Relaxed point defects in BaMgSbF (P4/nmm)

Each is one defect in a periodic cell, named by the atoms that it adds and removes. Nearby atoms may have rearranged, and its site needn't be the most stable one. Unless it was free, the lattice is the bulk crystal's, which may come from another functional.

Ba in place of one F atom (Ba13F11Mg12Sb12, charge +1), loosely relaxed in r2SCAN+rVV10:
48
Lattice="-4.5951 9.1901 0 -4.5951 0 -9.7108 -9.1901 -9.1901 0" pbc="T T T"
F -10.29 1.177 -9.665
F -10.323 5.764 -9.701
Ba -14.965 1.109 -9.649
F -5.741 1.137 -9.649
Ba -12.637 -3.456 -8.351
Ba -8.07 -3.495 -8.412
Ba -7.995 5.799 -8.405
Ba -8.028 1.158 -8.312
Ba -12.185 1.154 -7.899
Ba -13.078 -8.032 -7.813
Sb -10.352 -5.851 -6.646
Sb -10.296 -1.246 -6.568
Sb -14.916 -1.076 -6.624
Sb -10.242 3.534 -6.553
Sb -5.823 -1.186 -6.526
Sb -5.831 3.517 -6.518
Mg -10.374 -3.546 -4.975
Mg -12.68 -5.752 -4.858
Mg -12.608 -1.183 -4.868
Mg -3.45 -1.117 -4.86
Mg -10.252 1.143 -4.903
Mg -12.596 3.414 -4.922
Mg -10.298 5.782 -4.882
Mg -5.759 5.811 -4.915
Mg -8.07 -1.161 -4.821
Mg -14.91 1.137 -4.818
Mg -5.84 1.158 -4.801
Mg -8.032 3.503 -4.753
Sb -8.068 -3.519 -3.25
Sb -12.688 -3.507 -3.18
Sb -12.537 1.127 -3.175
Sb -3.465 1.161 -3.152
Sb -8.095 1.151 -3.088
Sb -7.983 5.87 -3.115
Ba -10.343 -1.552 -1.807
Ba -10.319 3.82 -1.776
Ba -10.279 -5.841 -1.359
Ba -5.79 -1.065 -1.331
Ba -5.76 3.445 -1.323
Ba -5.694 8.08 -1.32
F -7.735 -6.14 -0.022
F -10.277 -3.539 -0.041
F -5.807 -3.385 -0.034
F -3.443 -1.133 -0.019
F -12.332 -0.792 -0.004
F -8.357 -0.778 -0.038
F -8.362 3.079 -0.017
F -3.414 3.457 -0.038

Ba in place of one F atom (Ba13F11Mg12Sb12, charge +3), loosely relaxed in r2SCAN+rVV10:
48
Lattice="-4.5951 9.1901 0 -4.5951 0 -9.7108 -9.1901 -9.1901 0" pbc="T T T"
F -5.765 1.123 -9.684
F -10.347 1.183 -9.683
Ba -8.093 -3.477 -8.43
Ba -12.684 -3.406 -8.381
Ba -8.062 1.161 -8.37
Ba -8.021 5.783 -8.43
Ba -13.064 -8.025 -7.918
Ba -12.223 1.175 -7.923
Sb -10.374 -5.849 -6.665
Sb -10.324 -1.226 -6.557
Sb -5.83 -1.157 -6.559
Sb -14.953 -1.052 -6.627
Sb -5.85 3.486 -6.573
Sb -10.265 3.51 -6.55
Mg -10.401 -3.569 -4.994
Mg -12.701 -5.791 -4.897
Mg -5.714 -3.392 -4.908
Mg -12.668 -1.161 -4.89
Mg -8.074 -1.143 -4.863
Mg -3.469 -1.095 -4.876
Mg -10.295 1.151 -4.855
Mg -12.635 3.402 -4.941
Mg -5.795 5.801 -4.949
Mg -10.354 -8.039 -4.794
Mg -5.836 1.158 -4.774
Mg -8.045 3.495 -4.794
Sb -8.081 -3.499 -3.291
Sb -12.726 -3.513 -3.243
Sb -7.998 5.849 -3.154
Sb -12.57 1.126 -3.144
Sb -3.488 1.149 -3.134
Sb -8.13 1.162 -3.064
Ba -10.402 -1.653 -1.858
Ba -10.368 3.934 -1.77
Ba -10.318 -5.857 -1.369
Ba -5.808 -1.041 -1.343
Ba -5.793 3.454 -1.325
Ba -5.743 8.064 -1.341
F -10.307 -3.539 -0.075
Ba -10.35 1.084 -0.06
F -7.676 -6.169 -0.043
F -5.842 -3.341 -0.04
F -3.481 -1.143 -0.019
F -12.282 -0.822 -0.022
F -8.42 -0.833 -0.014
F -8.419 3.12 -0.014
F -3.449 3.468 -0.042
F -5.753 5.761 -0.007

Ba in place of one F atom (Ba13F11Mg12Sb12, charge -1), loosely relaxed in r2SCAN+rVV10:
48
Lattice="-4.5951 9.1901 0 -4.5951 0 -9.7108 -9.1901 -9.1901 0" pbc="T T T"
F -17.256 -1.065 -9.63
F -5.782 1.158 -9.622
Ba -12.609 -3.493 -8.376
Ba -12.487 1.097 -8.357
Ba -8.023 5.762 -8.377
Ba -8.031 -3.445 -8.339
Ba -8.069 1.172 -8.276
Ba -13.247 -8.027 -7.581
Sb -10.415 -5.857 -6.725
Sb -10.339 -1.199 -6.65
Sb -14.977 -1.056 -6.696
Sb -10.326 3.44 -6.628
Sb -5.886 -1.253 -6.45
Sb -5.871 3.611 -6.472
Mg -10.342 -3.512 -4.979
Mg -10.31 1.122 -4.969
Mg -12.672 3.386 -5.003
Mg -10.365 -8.036 -4.902
Mg -12.62 -1.147 -4.943
Mg -3.496 -1.118 -4.87
Mg -10.326 5.673 -4.887
Mg -5.746 5.882 -4.894
Mg -12.679 -5.674 -4.848
Mg -8.144 -1.155 -4.791
Mg -5.938 1.178 -4.784
Mg -8.113 3.452 -4.788
Sb -8.038 -3.582 -3.253
Sb -12.626 -3.407 -3.182
Sb -12.616 1.125 -3.249
Sb -3.489 1.196 -3.204
Sb -7.989 5.861 -3.16
Sb -8.173 1.164 -3.049
Ba -10.017 -1.482 -1.664
Ba -10.142 3.783 -1.657
Ba -10.299 -5.826 -1.4
Ba -5.665 -1.114 -1.402
Ba -5.71 3.498 -1.364
Ba -5.728 8.102 -1.348
Ba -11.262 1.041 -0.167
F -7.906 -5.81 -0.071
F -7.867 -1.279 -0.051
F -10.298 -3.563 -0.03
F -5.695 -3.398 -0.026
F -3.405 -1.117 0
F -5.683 1.179 -0.046
F -8.032 3.471 -0.042
F -3.412 3.46 -0.04
F -5.722 5.8 -0.008

Ba in place of one F atom (Ba13F11Mg12Sb12, charge +2, atomic moments summing to 0.3 μB), relaxed in r2SCAN+rVV10:
48
Lattice="-4.5951 9.1901 0 -4.5951 0 -9.7108 -9.1901 -9.1901 0" pbc="T T T"
F -5.766 1.131 -9.678
F -10.333 1.182 -9.681
Ba -8.096 -3.484 -8.428
Ba -12.677 -3.416 -8.369
Ba -8.021 5.793 -8.426
Ba -8.057 1.16 -8.348
Ba -13.08 -8.026 -7.88
Ba -12.218 1.168 -7.911
Sb -10.376 -5.852 -6.664
Sb -10.323 -1.233 -6.575
Sb -14.948 -1.068 -6.635
Sb -10.269 3.528 -6.563
Sb -5.849 3.506 -6.556
Sb -5.842 -1.166 -6.548
Mg -10.404 -3.555 -4.997
Mg -12.703 -5.771 -4.891
Mg -5.723 -3.397 -4.905
Mg -12.649 -1.173 -4.887
Mg -3.473 -1.102 -4.876
Mg -10.288 1.149 -4.891
Mg -12.629 3.411 -4.942
Mg -5.792 5.805 -4.943
Mg -10.346 -8.047 -4.816
Mg -8.088 -1.15 -4.849
Mg -5.851 1.163 -4.795
Mg -8.052 3.5 -4.783
Sb -8.095 -3.509 -3.282
Sb -12.725 -3.519 -3.224
Sb -12.562 1.128 -3.175
Sb -3.489 1.163 -3.153
Sb -8.129 1.155 -3.085
Sb -8.004 5.862 -3.145
Ba -10.383 -1.603 -1.848
Ba -10.355 3.876 -1.779
Ba -10.311 -5.847 -1.371
Ba -5.816 -1.051 -1.346
Ba -5.792 3.452 -1.333
Ba -5.732 8.07 -1.337
F -10.306 -3.536 -0.069
F -7.705 -6.173 -0.049
F -5.84 -3.361 -0.048
F -3.477 -1.138 -0.028
F -12.315 -0.814 -0.023
F -8.395 -0.824 -0.03
Ba -10.359 1.087 -0.018
F -8.405 3.106 -0.021
F -3.445 3.464 -0.047
F -5.754 5.763 -0.006

Ba in place of one Sb atom (Ba13F12Mg12Sb11, charge +1, atomic moments summing to 0.6 μB), loosely relaxed in r2SCAN+rVV10:
48
Lattice="-4.5951 9.1901 0 -4.5951 0 -9.7108 -9.1901 -9.1901 0" pbc="T T T"
F -12.599 -5.709 -9.682
F -10.379 -3.492 -9.679
F -14.889 -3.394 -9.696
F -17.167 -1.183 -9.691
F -12.683 -1.179 -9.681
F -12.682 3.495 -9.691
F -10.343 5.727 -9.651
Ba -12.621 -8.042 -8.365
Ba -12.626 1.15 -8.382
Ba -8.084 -3.399 -8.332
Ba -7.995 5.704 -8.333
Ba -12.64 -3.45 -8.227
Ba -8.026 1.155 -8.074
Sb -5.735 -1.156 -6.67
Sb -10.324 -5.754 -6.628
Sb -14.928 -1.134 -6.609
Sb -10.351 -1.112 -6.573
Sb -10.332 3.42 -6.596
Sb -5.762 3.444 -6.628
Mg -12.634 -5.873 -4.862
Mg -10.356 -3.469 -4.922
Mg -12.67 -1.121 -4.861
Mg -8.006 -1.123 -4.902
Mg -3.444 -1.025 -4.867
Mg -5.597 1.141 -4.852
Mg -12.657 3.398 -4.91
Mg -8.021 3.442 -4.859
Mg -10.314 5.756 -4.941
Mg -5.749 5.754 -4.904
Mg -10.454 -8.037 -4.832
Mg -10.345 1.156 -4.799
Sb -12.618 -3.5 -3.175
Sb -8.035 -3.451 -3.246
Sb -8.067 5.8 -3.171
Sb -7.978 1.145 -3.145
Sb -12.677 1.151 -3.118
Ba -3.475 1.137 -1.86
Ba -10.152 -5.545 -1.378
Ba -5.949 -1.357 -1.377
Ba -10.328 -1.129 -1.396
Ba -10.349 3.429 -1.379
Ba -5.946 3.618 -1.401
Ba -5.542 7.879 -1.37
F -3.457 -0.983 -0.263
F -1.347 1.153 -0.276
F -3.457 3.26 -0.281
F -5.585 1.142 -0.247
F -10.328 1.143 -0.022

Ba in place of one Sb atom (Ba13F12Mg12Sb11, charge +3), loosely relaxed in r2SCAN+rVV10:
48
Lattice="-4.5951 9.1901 0 -4.5951 0 -9.7108 -9.1901 -9.1901 0" pbc="T T T"
F -17.14 -1.219 -9.662
F -12.701 -1.173 -9.651
F -12.709 3.515 -9.662
F -12.566 -5.7 -9.649
F -10.371 -3.502 -9.643
F -14.883 -3.376 -9.647
F -10.353 5.719 -9.588
Ba -12.62 -8.047 -8.413
Ba -12.618 1.156 -8.403
Ba -8.093 -3.396 -8.293
Ba -7.997 5.674 -8.317
Ba -12.623 -3.438 -8.214
Ba -8.071 1.158 -8.077
Sb -5.758 -1.151 -6.687
Sb -10.317 -5.75 -6.637
Sb -14.91 -1.163 -6.62
Sb -10.342 3.436 -6.561
Sb -5.77 3.463 -6.639
Sb -10.365 -1.128 -6.546
Mg -8.05 8.118 -5.053
Mg -12.637 -5.838 -5.031
Mg -14.929 1.14 -5.029
Mg -5.688 1.151 -5.01
Mg -10.341 -3.478 -4.885
Mg -5.747 -3.418 -4.914
Mg -8.028 -1.125 -4.875
Mg -12.652 3.415 -4.871
Mg -5.75 5.748 -4.87
Mg -12.657 -1.183 -4.832
Mg -10.36 1.155 -4.81
Mg -8.042 3.495 -4.848
Sb -12.629 -3.638 -3.159
Sb -8.036 -3.447 -3.214
Sb -8.068 5.936 -3.164
Sb -12.764 1.117 -3.105
Sb -7.916 1.186 -3.139
Ba -3.429 1.137 -1.873
Ba -10.322 -1.141 -1.381
Ba -10.349 3.446 -1.37
Ba -10.121 -5.517 -1.283
Ba -5.967 -1.37 -1.302
Ba -5.978 3.64 -1.334
Ba -5.514 7.839 -1.279
F -3.447 -0.918 -0.294
F -1.382 1.148 -0.303
F -5.503 1.15 -0.316
F -3.46 3.206 -0.309
F -10.323 1.144 -0.038

Ba in place of one Sb atom (Ba13F12Mg12Sb11, charge +5), loosely relaxed in r2SCAN+rVV10:
48
Lattice="-4.5951 9.1901 0 -4.5951 0 -9.7108 -9.1901 -9.1901 0" pbc="T T T"
F -14.9 1.135 -9.692
F -12.547 -5.729 -9.589
F -10.346 -3.532 -9.59
F -14.891 -3.387 -9.59
F -17.145 -1.208 -9.615
F -12.714 -1.172 -9.6
F -12.733 3.505 -9.601
F -10.373 5.772 -9.541
Ba -12.577 -8.058 -8.366
Ba -12.594 1.151 -8.399
Ba -8.011 5.662 -8.35
Ba -12.608 -3.436 -8.235
Ba -8.095 -3.423 -8.244
Ba -8.117 1.159 -8.195
Sb -5.774 -1.111 -6.646
Sb -10.344 3.451 -6.564
Sb -5.771 3.466 -6.586
Sb -10.306 -5.799 -6.54
Sb -14.903 -1.171 -6.541
Sb -10.343 -1.157 -6.543
Mg -8.067 7.824 -5.156
Mg -12.633 -5.527 -5.138
Mg -14.605 1.107 -5.069
Mg -6.031 1.163 -5.122
Mg -5.795 -3.432 -4.861
Mg -10.344 1.147 -4.853
Mg -10.286 -3.468 -4.81
Mg -12.587 -1.242 -4.781
Mg -8.066 -1.158 -4.81
Mg -12.591 3.445 -4.786
Mg -8.092 3.537 -4.808
Mg -5.753 5.749 -4.758
Sb -12.62 -3.655 -3.089
Sb -8.027 -3.441 -3.133
Sb -12.689 1.101 -3.06
Sb -7.927 1.194 -3.1
Sb -8.086 5.94 -3.11
Ba -3.484 1.186 -2.089
Ba -10.321 -1.144 -1.33
Ba -10.346 3.428 -1.331
Ba -6.005 3.67 -1.256
Ba -10.094 -5.535 -1.235
Ba -5.962 -1.375 -1.226
Ba -5.526 7.883 -1.247
F -1.5 1.171 -0.454
F -3.458 -0.794 -0.428
F -5.473 1.167 -0.417
F -3.476 3.157 -0.391

Ba in place of one Sb atom (Ba13F12Mg12Sb11, charge -1), loosely relaxed in r2SCAN+rVV10:
48
Lattice="-4.5951 9.1901 0 -4.5951 0 -9.7108 -9.1901 -9.1901 0" pbc="T T T"
F -12.605 -5.709 -9.693
F -12.669 -1.172 -9.704
F -12.67 3.466 -9.704
F -10.353 5.712 -9.682
Ba -8.083 -3.409 -8.359
Ba -12.642 1.139 -8.351
Ba -8.001 5.724 -8.356
Ba -12.629 -8.04 -8.329
Ba -12.644 -3.442 -8.238
Ba -7.993 1.148 -8.044
Sb -5.72 -1.153 -6.662
Sb -10.329 -5.741 -6.643
Sb -14.952 -1.124 -6.604
Sb -10.352 -1.109 -6.574
Sb -10.325 3.406 -6.605
Sb -5.756 3.435 -6.641
Mg -10.282 5.746 -4.958
Mg -10.377 -3.472 -4.937
Mg -12.704 -1.075 -4.869
Mg -7.985 -1.121 -4.913
Mg -12.675 3.375 -4.934
Mg -7.992 3.381 -4.867
Mg -5.762 5.747 -4.933
Mg -10.346 1.153 -4.775
Mg -12.634 -5.908 -4.724
Mg -5.514 1.123 -4.666
Mg -10.557 -8.032 -4.632
Mg -3.432 -0.981 -4.624
Sb -8.034 -3.465 -3.262
Sb -12.635 -3.422 -3.181
Sb -8.054 5.682 -3.169
Sb -8.016 1.117 -3.141
Sb -12.652 1.171 -3.108
Ba -3.489 1.2 -1.773
Ba -10.159 -5.56 -1.419
Ba -5.917 -1.327 -1.445
Ba -10.331 -1.119 -1.411
Ba -10.347 3.42 -1.382
Ba -5.932 3.583 -1.439
Ba -5.582 7.897 -1.418
F -3.463 -1.02 -0.243
F -5.643 1.14 -0.169
F -1.284 1.156 -0.215
F -3.449 3.366 -0.201
F -5.781 -3.472 -0.001
F -10.291 -3.386 -0.019
F -12.582 -1.147 -0.003
F -10.333 1.142 -0.012

Ba in place of one Sb atom (Ba13F12Mg12Sb11, charge +2, atomic moments summing to 0.3 μB), loosely relaxed in r2SCAN+rVV10:
48
Lattice="-4.5951 9.1901 0 -4.5951 0 -9.7108 -9.1901 -9.1901 0" pbc="T T T"
F -12.574 -5.706 -9.657
F -10.373 -3.487 -9.662
F -14.884 -3.4 -9.67
F -17.147 -1.207 -9.672
F -12.695 -1.176 -9.658
F -12.701 3.512 -9.677
F -10.351 5.724 -9.627
Ba -12.611 -8.046 -8.383
Ba -12.632 1.158 -8.379
Ba -8.088 -3.4 -8.307
Ba -8 5.689 -8.326
Ba -12.628 -3.445 -8.219
Ba -8.053 1.156 -8.088
Sb -5.757 -1.137 -6.68
Sb -10.311 -5.766 -6.625
Sb -14.9 -1.15 -6.616
Sb -10.352 -1.131 -6.56
Sb -10.341 3.434 -6.574
Sb -5.781 3.45 -6.644
Mg -12.639 -5.891 -5.003
Mg -3.442 -1.016 -5.026
Mg -10.372 -8.055 -4.878
Mg -10.346 -3.488 -4.904
Mg -8.027 -1.112 -4.881
Mg -5.68 1.159 -4.897
Mg -12.646 3.397 -4.879
Mg -8.044 3.48 -4.857
Mg -10.334 5.78 -4.932
Mg -5.748 5.751 -4.9
Mg -12.649 -1.16 -4.844
Mg -10.35 1.153 -4.797
Sb -12.627 -3.625 -3.175
Sb -8.037 -3.447 -3.228
Sb -8.064 5.931 -3.18
Sb -12.668 1.125 -3.095
Sb -7.994 1.182 -3.127
Ba -3.454 1.132 -1.882
Ba -10.319 -1.14 -1.383
Ba -10.348 3.44 -1.374
Ba -5.973 3.62 -1.368
Ba -10.123 -5.55 -1.326
Ba -5.97 -1.344 -1.329
Ba -5.517 7.868 -1.322
F -3.453 -0.929 -0.293
F -1.357 1.148 -0.289
F -5.554 1.151 -0.276
F -3.461 3.21 -0.312
F -10.325 1.143 -0.025

Ba in place of one Sb atom (Ba13F12Mg12Sb11, charge +4, atomic moments summing to 0.3 μB), loosely relaxed in r2SCAN+rVV10:
48
Lattice="-4.5951 9.1901 0 -4.5951 0 -9.7108 -9.1901 -9.1901 0" pbc="T T T"
F -12.556 -5.708 -9.629
F -10.361 -3.514 -9.626
F -14.887 -3.38 -9.625
F -17.14 -1.219 -9.648
F -12.707 -1.172 -9.634
F -12.72 3.515 -9.641
F -10.359 5.738 -9.571
Ba -12.605 -8.052 -8.413
Ba -12.608 1.156 -8.413
Ba -8.095 -3.402 -8.279
Ba -8.002 5.668 -8.332
Ba -12.615 -3.433 -8.227
Ba -8.094 1.157 -8.122
Sb -5.763 -1.136 -6.675
Sb -10.315 -5.767 -6.604
Sb -14.906 -1.172 -6.593
Sb -10.343 3.445 -6.565
Sb -5.778 3.462 -6.626
Sb -10.361 -1.141 -6.549
Mg -12.637 -5.704 -5.093
Mg -14.77 1.127 -5.07
Mg -5.838 1.156 -5.066
Mg -8.056 7.983 -5.112
Mg -10.315 -3.474 -4.857
Mg -5.77 -3.422 -4.895
Mg -8.046 -1.139 -4.852
Mg -12.627 -1.212 -4.816
Mg -10.356 1.153 -4.835
Mg -12.626 3.433 -4.84
Mg -8.065 3.514 -4.838
Mg -5.75 5.745 -4.829
Sb -8.032 -3.444 -3.181
Sb -8.073 5.946 -3.151
Sb -12.623 -3.653 -3.141
Sb -12.744 1.107 -3.094
Sb -7.914 1.193 -3.133
Ba -3.448 1.152 -1.968
Ba -10.318 -1.146 -1.366
Ba -10.347 3.441 -1.361
Ba -10.108 -5.523 -1.264
Ba -5.966 -1.37 -1.272
Ba -5.989 3.647 -1.302
Ba -5.52 7.856 -1.264
F -5.486 1.155 -0.356
F -1.427 1.156 -0.36
F -3.451 -0.869 -0.341
F -3.464 3.179 -0.343
F -10.316 1.14 -0.028

Mg in place of one F atom (Ba12F11Mg13Sb12, charge +1), loosely relaxed in r2SCAN+rVV10:
48
Lattice="-4.5951 9.1901 0 -4.5951 0 -9.7108 -9.1901 -9.1901 0" pbc="T T T"
F -14.878 -3.568 -9.699
F -10.326 -3.406 -9.693
F -5.678 1.143 -9.621
Ba -12.701 1.152 -8.471
Ba -8.013 -3.414 -8.35
Ba -8.018 5.771 -8.393
Ba -12.6 -3.505 -8.341
Ba -8.045 1.158 -8.334
Ba -12.866 -8.032 -7.689
Sb -10.364 -5.726 -6.62
Sb -14.946 -1.165 -6.631
Sb -10.331 -1.171 -6.608
Sb -10.313 3.46 -6.615
Sb -5.799 -1.187 -6.519
Sb -5.805 3.505 -6.494
Mg -12.631 3.453 -4.962
Mg -10.337 -3.459 -4.879
Mg -12.63 -1.179 -4.924
Mg -14.951 1.148 -4.926
Mg -10.306 1.143 -4.924
Mg -10.323 5.723 -4.859
Mg -12.642 -5.68 -4.807
Mg -8.077 -1.164 -4.825
Mg -5.831 1.152 -4.777
Mg -8.071 3.46 -4.815
Mg -5.739 5.794 -4.822
Mg -8.039 8.01 -4.848
Sb -12.653 1.145 -3.311
Sb -8.019 -3.522 -3.167
Sb -3.449 1.152 -3.188
Sb -12.622 -3.411 -3.108
Sb -8.088 1.146 -3.091
Sb -8.012 5.793 -3.123
Ba -10.152 -1.401 -1.463
Ba -10.165 3.66 -1.478
Ba -10.345 -5.826 -1.386
Ba -5.715 -1.121 -1.356
Ba -5.755 8.094 -1.365
Ba -5.704 3.471 -1.349
Mg -11.799 1.128 -0.693
F -8.013 -6.249 -0.133
F -12.6 -0.689 -0.144
F -7.993 -1.224 0
F -3.428 -1.111 -0.004
F -5.725 1.165 -0.02
F -3.418 3.448 0
F -7.992 3.506 -0.014
F -5.7 5.801 -0.013

Mg in place of one F atom (Ba12F11Mg13Sb12, charge +3), relaxed in r2SCAN+rVV10:
48
Lattice="-4.5951 9.1901 0 -4.5951 0 -9.7108 -9.1901 -9.1901 0" pbc="T T T"
F -12.663 -1.116 -9.681
F -10.283 1.144 -9.695
F -12.666 3.393 -9.691
F -10.3 5.762 -9.704
Ba -8.03 -3.462 -8.358
Ba -7.974 1.149 -8.394
Ba -12.611 -3.44 -8.345
Ba -12.48 1.146 -8.263
Ba -8.027 5.745 -8.325
Ba -12.679 -8.036 -7.558
Sb -10.324 -5.734 -6.563
Sb -14.909 -1.151 -6.586
Sb -10.277 -1.175 -6.608
Sb -10.273 3.462 -6.615
Sb -5.764 -1.163 -6.53
Sb -5.753 3.474 -6.537
Mg -12.586 -1.218 -4.958
Mg -10.178 1.145 -4.986
Mg -12.582 3.524 -4.952
Mg -10.311 -3.439 -4.862
Mg -10.32 5.732 -4.862
Mg -5.747 5.754 -4.852
Mg -12.643 -5.681 -4.8
Mg -8.029 -1.173 -4.816
Mg -14.924 1.148 -4.847
Mg -5.797 1.15 -4.764
Mg -8.033 3.45 -4.839
Mg -8.047 8.001 -4.814
Sb -12.512 1.15 -3.425
Sb -3.424 1.153 -3.157
Sb -8.018 -3.489 -3.114
Sb -12.64 -3.385 -3.12
Sb -8.073 1.145 -3.072
Sb -8.037 5.733 -3.139
Ba -10.494 -5.594 -1.493
Ba -10.212 -1.282 -1.486
Ba -10.219 3.593 -1.488
Ba -5.905 7.882 -1.473
Ba -5.745 -1.142 -1.324
Ba -5.745 3.436 -1.314
Mg -12.96 1.144 -0.887
F -0.926 1.152 -0.164
F -7.774 -6.466 -0.049
F -10.321 -3.456 0
F -5.758 -3.466 0.001
F -3.43 -1.151 -0.005
F -12.389 -0.448 -0.049
F -3.416 3.471 -0.002

Mg in place of one F atom (Ba12F11Mg13Sb12, charge +2, atomic moments summing to 0.3 μB), relaxed in r2SCAN+rVV10:
48
Lattice="-4.5951 9.1901 0 -4.5951 0 -9.7108 -9.1901 -9.1901 0" pbc="T T T"
F -10.335 -3.462 -9.705
F -12.629 -1.159 -9.686
F -10.28 1.146 -9.705
F -12.628 3.427 -9.702
Ba -12.618 -3.498 -8.379
Ba -8.014 -3.447 -8.365
Ba -7.973 1.156 -8.384
Ba -8.032 5.771 -8.364
Ba -12.551 1.145 -8.331
Ba -12.686 -8.037 -7.57
Sb -10.329 -5.725 -6.576
Sb -14.922 -1.177 -6.592
Sb -10.291 -1.17 -6.621
Sb -10.286 3.461 -6.622
Sb -5.76 -1.169 -6.526
Sb -5.761 3.481 -6.525
Mg -12.591 -1.213 -4.956
Mg -10.22 1.144 -4.97
Mg -10.307 -3.432 -4.86
Mg -14.921 1.145 -4.874
Mg -12.589 3.512 -4.944
Mg -12.633 -5.675 -4.802
Mg -8.041 -1.17 -4.82
Mg -5.798 1.15 -4.77
Mg -8.046 3.451 -4.828
Mg -10.322 5.725 -4.847
Mg -5.747 5.754 -4.826
Mg -8.04 7.987 -4.808
Sb -12.561 1.146 -3.398
Sb -3.416 1.152 -3.168
Sb -8.019 -3.479 -3.116
Sb -12.622 -3.393 -3.121
Sb -8.07 1.138 -3.084
Sb -8.036 5.732 -3.113
Ba -10.419 -5.65 -1.467
Ba -10.234 -1.237 -1.42
Ba -10.238 3.543 -1.433
Ba -5.826 7.952 -1.449
Ba -5.732 -1.147 -1.33
Ba -5.726 3.441 -1.329
Mg -12.682 1.154 -0.767
F -8.042 -6.169 -0.12
F -12.631 -0.714 -0.122
F -0.765 1.153 -0.14
F -10.326 -3.468 -0.001
F -3.405 -1.126 -0.009
F -3.4 3.458 -0.006
F -5.706 5.766 -0.012

One Mg vacancy (Ba24F24Mg23Sb24, charge -2), relaxed in r2SCAN+rVV10:
95
Lattice="9.1901 -4.5951 -9.7108 9.1901 4.5951 9.7108 4.5951 -9.1901 9.7108" pbc="T T T"
Mg 10.484 -5.59 -4.849
Mg 8.072 -3.439 -4.772
Sb 10.361 -8.018 -3.156
Sb 5.711 -3.442 -3.13
Sb 10.293 -3.438 -3.043
Ba 12.638 -10.332 -1.38
Ba 8.049 -5.721 -1.363
Ba 12.644 -5.705 -1.41
Ba 8.044 -1.161 -1.365
Ba 12.64 -1.176 -1.413
Ba 3.446 -1.153 -1.336
F 12.64 -12.62 -0.001
F 10.344 -10.343 -0.006
F 12.633 -8.032 -0.009
F 10.347 -5.756 0.016
F 14.938 -5.745 0.009
F 8.008 -3.441 0.044
F 12.635 -3.438 0.026
F 17.26 -3.426 0.036
F 5.75 -1.156 -0.007
F 10.345 -1.143 0.008
F 14.937 -1.138 0.008
Ba 10.329 -3.443 1.345
Ba 14.948 -3.438 1.346
Ba 14.959 -12.637 1.407
Ba 10.354 -8.046 1.354
Ba 14.946 -8.045 1.362
Ba 5.712 -3.445 1.389
Sb 17.228 -10.294 3.049
Sb 8.034 -5.748 3.141
Sb 12.642 -5.742 3.145
Sb 17.238 -5.695 3.135
Sb 3.444 -1.189 3.058
Sb 12.636 -1.152 3.135
Sb 12.654 -10.357 3.159
Sb 8.023 -1.132 3.159
Sb 17.252 -1.108 3.159
Mg 10.348 -10.349 4.846
Mg 17.235 -8.063 4.768
Mg 10.337 -5.745 4.849
Mg 3.441 -3.424 4.774
Mg 10.328 -1.14 4.846
Mg 14.948 -1.132 4.847
Mg 15.081 -10.482 4.858
Mg 12.672 -8.07 4.852
Mg 8.036 -8.048 4.854
Mg 5.721 -5.75 4.862
Mg 14.957 -5.739 4.86
Mg 19.528 -5.744 4.872
Mg 8.005 -3.419 4.85
Mg 12.642 -3.443 4.855
Mg 17.272 -3.394 4.851
Mg 5.598 -1.004 4.859
Mg 8.011 1.145 4.932
Mg 12.637 1.147 4.855
Sb 14.956 -8.054 6.548
Sb 5.723 -3.434 6.545
Sb 5.741 -8.055 6.565
Sb 19.506 -8.064 6.552
Sb 10.339 -8.045 6.561
Sb 10.335 -3.448 6.562
Sb 14.943 -3.436 6.57
Sb 10.373 1.15 6.578
Sb 5.792 1.152 6.66
Ba 12.636 -5.761 8.341
Ba 17.242 -5.751 8.329
Ba 12.632 -1.164 8.346
Ba 8.036 -1.109 8.333
Ba 8.041 3.442 8.342
Ba 8.032 -5.73 8.358
F 8.036 -8.03 9.688
F 12.626 -8.037 9.714
F 17.23 -8.041 9.71
F 5.732 -5.751 9.691
F 10.347 -5.756 9.686
F 14.939 -5.754 9.699
F 12.634 -3.467 9.703
F 17.234 -3.452 9.711
F 8.032 -3.412 9.666
F 10.345 -1.153 9.706
F 14.926 -1.163 9.715
F 12.634 1.116 9.683
F 10.337 3.444 9.703
Ba 14.925 -8.051 11.07
Ba 10.304 -8.048 11.12
Ba 19.541 -8.046 11.069
Ba 10.313 -3.46 11.076
Ba 14.927 -3.461 11.068
Ba 10.363 1.155 11.098
Sb 17.232 -5.749 12.84
Sb 12.627 -1.202 12.847
Sb 12.616 -5.782 12.862
Mg 10.19 -5.893 14.563
Mg 14.922 -5.761 14.554
Mg 12.597 -3.5 14.561
